Relaxed structures: Mn6FeGaO2

In Mn6FeGaO2, every Ga atom was replaced by Al or In. Each began in the structure of Mn6FeGaO2, and the atoms and the lattice relaxed within its symmetry.

Mn6FeGaO2 (Fm-3m), spin-polarized, relaxed in r2SCAN (VASP):
{"group": "Fm-3m", "cell": {"a": 8.015}, "sites": [["Fe", "4a", 0, 0, 0], ["Ga", "4b", 0, 0, 0.5], ["Mn", "24d", 0, 0.25, 0.25], ["O", "8c", 0.25, 0.25, 0.25]]}

Mn6FeGaO2 (Fm-3m), spin-polarized, relaxed in MS-B86bl (VASP):
{"group": "Fm-3m", "cell": {"a": 7.902}, "sites": [["Fe", "4a", 0, 0, 0], ["Ga", "4b", 0, 0, 0.5], ["Mn", "24d", 0, 0.25, 0.25], ["O", "8c", 0.25, 0.25, 0.25]]}

Mn6FeAlO2 (Fm-3m), spin-polarized, relaxed in PBEsol (VASP):
{"group": "Fm-3m", "cell": {"a": 7.679}, "sites": [["Al", "4b", 0, 0, 0.5], ["Fe", "4a", 0, 0, 0], ["Mn", "24d", 0, 0.25, 0.25], ["O", "8c", 0.25, 0.25, 0.25]]}

Mn6FeAlO2 (Fm-3m), spin-polarized, relaxed in MS-B86bl (VASP):
{"group": "Fm-3m", "cell": {"a": 7.875}, "sites": [["Al", "4b", 0, 0, 0.5], ["Fe", "4a", 0, 0, 0], ["Mn", "24d", 0, 0.25, 0.25], ["O", "8c", 0.25, 0.25, 0.25]]}

Mn6FeInO2 (Fm-3m), spin-polarized, relaxed in PBEsol (VASP):
{"group": "Fm-3m", "cell": {"a": 7.832}, "sites": [["Fe", "4a", 0, 0, 0], ["In", "4b", 0, 0, 0.5], ["Mn", "24d", 0, 0.25, 0.25], ["O", "8c", 0.25, 0.25, 0.25]]}

Mn6FeInO2 (Fm-3m), spin-polarized, relaxed in MS-B86bl (VASP):
{"group": "Fm-3m", "cell": {"a": 8.026}, "sites": [["Fe", "4a", 0, 0, 0], ["In", "4b", 0, 0, 0.5], ["Mn", "24d", 0, 0.25, 0.25], ["O", "8c", 0.25, 0.25, 0.25]]}
